Relaxed structures: Fdd2 Sr3P4(010) on Fd-3m Si(110)

2 cells of Sr3P4(010) on 4 of Si(110), with [10-1] along [1-10]; the film is strained by +2.8% and −2.5% in the plane and +0.1% along its normal. The learned potential PET-MAD placed the film on the substrate, for up to three pairs of terminations. DFT then relaxed up to 6 Å on each side of the interface, with the rest of the substrate held and the rest of the film rigid, and the same atoms of each slab alone.

The interface (8 H, 48 P, 96 Si and 36 Sr atoms), relaxed in r2SCAN+rVV10:
188
Lattice="-7.6806 0 0 -3.8403 -10.862 0 0 0 64" pbc="T T F"
H -7.673 -8.639 7.648
H -3.832 -8.639 7.648
H -9.589 -6.282 7.648
H -5.749 -6.282 7.648
H -7.673 -3.208 7.648
H -3.832 -3.208 7.648
H -5.749 -0.851 7.648
H -1.909 -0.851 7.648
Si -9.593 -10.842 8.863
Si -5.753 -10.842 8.863
Si -7.672 -9.507 8.864
Si -3.832 -9.507 8.864
Si -5.753 -5.411 8.863
Si -1.913 -5.411 8.863
Si -7.672 -4.076 8.864
Si -3.832 -4.076 8.864
Si -7.675 -8.139 10.764
Si -3.834 -8.139 10.764
Si -9.594 -6.785 10.762
Si -5.754 -6.785 10.762
Si -7.675 -2.708 10.764
Si -3.835 -2.708 10.764
Si -5.754 -1.354 10.762
Si -1.913 -1.354 10.762
Si -9.598 -10.858 12.678
Si -5.758 -10.858 12.678
Si -7.677 -9.503 12.676
Si -3.836 -9.503 12.676
Si -9.598 -5.427 12.678
Si -5.758 -5.427 12.678
Si -7.677 -4.072 12.676
Si -3.836 -4.072 12.676
Si -7.681 -8.146 14.591
Si -3.84 -8.146 14.591
Si -9.601 -6.789 14.591
Si -5.76 -6.789 14.591
Si -7.681 -2.716 14.591
Si -3.84 -2.716 14.591
Si -5.76 -1.358 14.591
Si -1.92 -1.358 14.591
Si -7.681 -9.504 16.511
Si -3.84 -9.504 16.511
Si -5.76 -5.431 16.511
Si -1.92 -5.431 16.511
Si -7.681 -4.073 16.511
Si -3.84 -4.073 16.511
Si -5.76 0 16.511
Si -1.92 0 16.511
Si -7.681 -8.146 18.431
Si -3.84 -8.146 18.431
Si -9.601 -6.789 18.431
Si -5.76 -6.789 18.431
Si -7.681 -2.716 18.431
Si -3.84 -2.716 18.431
Si -5.76 -1.358 18.431
Si -1.92 -1.358 18.431
Si -7.681 -9.504 20.351
Si -3.84 -9.504 20.351
Si -5.76 -5.431 20.351
Si -1.92 -5.431 20.351
Si -7.681 -4.073 20.351
Si -3.84 -4.073 20.351
Si -5.76 0 20.351
Si -1.92 0 20.351
Si -7.681 -8.146 22.272
Si -3.84 -8.146 22.272
Si -9.601 -6.789 22.272
Si -5.76 -6.789 22.272
Si -7.681 -2.716 22.272
Si -3.84 -2.716 22.272
Si -5.76 -1.358 22.272
Si -1.92 -1.358 22.272
Si -7.681 -9.504 24.192
Si -3.84 -9.504 24.192
Si -5.76 -5.431 24.192
Si -1.92 -5.431 24.192
Si -7.681 -4.073 24.192
Si -3.84 -4.073 24.192
Si -5.76 0 24.192
Si -1.92 0 24.192
Si -7.649 -8.163 26.134
Si -9.563 -6.796 26.093
Si -5.747 -6.783 26.121
Si -7.683 -2.733 26.112
Si -3.868 -2.71 26.125
Si -1.927 -1.373 26.086
Si -5.778 -1.336 26.138
Si -3.805 -8.14 26.156
Si -5.697 -10.785 27.972
Si -1.963 -5.467 28
Si -3.864 -4.134 28.005
Si -7.698 -9.487 28.107
Si -3.766 -9.51 28.123
Si -5.8 -5.442 28.051
Si -7.737 -4.035 28.077
Si -5.703 -0.061 28.126
Si -1.438 -1.873 29.152
Si -3.54 -2.701 29.843
Si -7.858 -7.926 29.903
Si -4.022 -8.085 30.015
Si -9.846 -6.652 30.003
Si -5.863 -6.628 30.074
Si -5.457 -1.26 30.136
Si -7.279 -2.789 30.168
Sr -2.423 -0.133 31.491
P -2.631 -3.189 31.911
Sr -7.967 -5.345 31.972
P -8.007 -8.69 32.052
P -4.082 -8.628 32.695
Sr -4.171 -5.549 32.697
P -9.687 -7.835 33.14
Sr -5.855 -0.077 33.2
P -6.106 -3.261 33.384
P -4.025 -2.416 33.38
P -4.745 -10.304 34.063
Sr -6.809 -8.204 34.676
P -6.577 -5.04 34.66
Sr -1.149 -2.804 34.664
Sr -3.025 -8.237 36.058
P -8.485 -10.419 36.224
P -2.735 -5.001 36.246
Sr -4.939 -2.88 36.189
P -7.963 -8.699 37.563
P -5.805 -7.866 37.606
Sr -7.819 -5.559 37.582
P -2.202 -3.268 37.563
P -7.725 -2.435 37.606
Sr -2.058 -0.128 37.582
P -4.272 -8.788 38.913
P -6.192 -3.357 38.913
Sr -4.017 -5.634 38.977
Sr -5.937 -0.203 38.977
Sr -6.899 -8.352 40.509
Sr -1.139 -2.921 40.509
P -9.078 -6.075 40.576
P -3.318 -0.644 40.576
P -8.687 -10.587 41.888
Sr -3.024 -8.277 41.907
P -5.085 -5.984 41.922
P -2.927 -5.156 41.888
Sr -4.944 -2.845 41.907
P -7.005 -0.553 41.922
P -5.629 -7.711 43.243
P -7.55 -2.28 43.243
Sr -7.81 -5.548 43.34
Sr -2.05 -0.117 43.34
Sr -3.97 -5.547 44.831
Sr -5.891 -0.116 44.831
P -9.463 -7.711 44.925
P -3.703 -2.28 44.925
P -8.923 -5.983 46.247
P -3.163 -0.552 46.247
P -4.845 -10.582 46.29
Sr -6.859 -8.274 46.266
P -6.765 -5.151 46.29
Sr -1.098 -2.843 46.266
P -5.232 -6.072 47.597
P -7.152 -0.641 47.597
Sr -3.057 -8.35 47.661
Sr -4.977 -2.919 47.661
Sr -7.859 -5.636 49.194
Sr -2.099 -0.205 49.194
P -8.118 -8.791 49.261
P -2.358 -3.36 49.261
P -4.125 -8.7 50.606
P -9.647 -7.871 50.572
Sr -3.984 -5.561 50.591
P -6.045 -3.269 50.606
P -3.887 -2.44 50.572
Sr -5.905 -0.13 50.591
P -4.657 -10.432 51.921
P -6.578 -5.001 51.921
Sr -6.871 -8.288 52.046
Sr -1.11 -2.857 52.046
Sr -2.999 -8.23 53.513
Sr -4.919 -2.799 53.513
P -8.512 -10.438 53.63
P -2.752 -5.007 53.63
Sr -7.717 -5.506 54.776
Sr -1.957 -0.075 54.776
P -5.866 -7.914 54.995
P -7.787 -2.483 54.995
P -7.988 -8.765 55.09
P -2.227 -3.334 55.09
Sr -4.184 -5.589 56.235
Sr -6.104 -0.158 56.235
P -4.259 -8.721 56.275
P -6.179 -3.29 56.275

The strained slab of Fdd2 Sr3P4(010) alone (48 P and 36 Sr atoms), relaxed in r2SCAN+rVV10:
84
Lattice="-7.6806 0 0 -3.8403 -10.862 0 0 0 38.4" pbc="T T F"
P -7.866 -8.657 7.027
Sr -7.786 -5.53 7.021
P -2.105 -3.226 7.027
Sr -2.025 -0.099 7.02
P -3.923 -8.674 8.179
P -5.843 -3.243 8.179
P -9.477 -7.834 8.292
P -3.716 -2.403 8.292
Sr -3.652 -5.433 8.494
Sr -5.573 -0.002 8.494
P -4.457 -10.369 9.632
P -6.378 -4.938 9.633
Sr -6.627 -8.181 9.778
Sr -8.547 -2.749 9.778
Sr -10.496 -8.246 11.225
Sr -4.736 -2.815 11.225
P -8.268 -10.379 11.364
P -2.507 -4.948 11.364
P -7.734 -8.641 12.675
P -5.576 -7.808 12.719
Sr -7.59 -5.501 12.694
P -1.974 -3.21 12.675
P -7.496 -2.377 12.719
Sr -1.829 -0.07 12.694
P -4.043 -8.73 14.025
P -5.963 -3.299 14.025
Sr -3.789 -5.576 14.089
Sr -5.709 -0.145 14.089
Sr -6.671 -8.294 15.622
Sr -8.591 -2.863 15.622
P -8.85 -6.018 15.689
P -3.089 -0.587 15.689
P -8.458 -10.529 17.001
Sr -10.476 -8.219 17.019
P -4.857 -5.926 17.035
P -2.698 -5.098 17.001
Sr -4.716 -2.788 17.019
P -6.777 -0.495 17.035
P -5.401 -7.653 18.356
P -7.321 -2.222 18.356
Sr -7.582 -5.49 18.453
Sr -1.821 -0.059 18.453
Sr -3.742 -5.489 19.944
Sr -5.662 -0.058 19.944
P -9.235 -7.654 20.038
P -3.474 -2.223 20.038
P -4.616 -10.524 21.403
Sr -6.63 -8.216 21.379
P -8.694 -5.926 21.36
P -6.536 -5.093 21.403
Sr -8.55 -2.785 21.379
P -2.934 -0.495 21.36
P -5.003 -6.014 22.71
P -6.923 -0.583 22.71
Sr -10.509 -8.292 22.773
Sr -4.749 -2.861 22.773
Sr -7.631 -5.578 24.306
Sr -1.87 -0.147 24.306
P -7.89 -8.733 24.373
P -2.129 -3.302 24.373
P -3.896 -8.642 25.719
P -9.419 -7.814 25.685
Sr -3.756 -5.503 25.704
P -5.817 -3.211 25.719
P -3.658 -2.382 25.685
Sr -5.676 -0.072 25.704
P -4.429 -10.374 27.034
P -6.349 -4.943 27.034
Sr -6.642 -8.23 27.159
Sr -8.562 -2.799 27.159
Sr -10.451 -8.172 28.625
Sr -4.691 -2.741 28.625
P -8.283 -10.38 28.742
P -2.523 -4.949 28.742
Sr -7.488 -5.449 29.889
Sr -1.728 -0.018 29.889
P -5.638 -7.857 30.108
P -7.558 -2.426 30.108
P -7.759 -8.707 30.203
P -1.998 -3.276 30.203
Sr -3.955 -5.531 31.348
Sr -5.875 -0.1 31.348
P -4.031 -8.663 31.387
P -5.951 -3.232 31.387
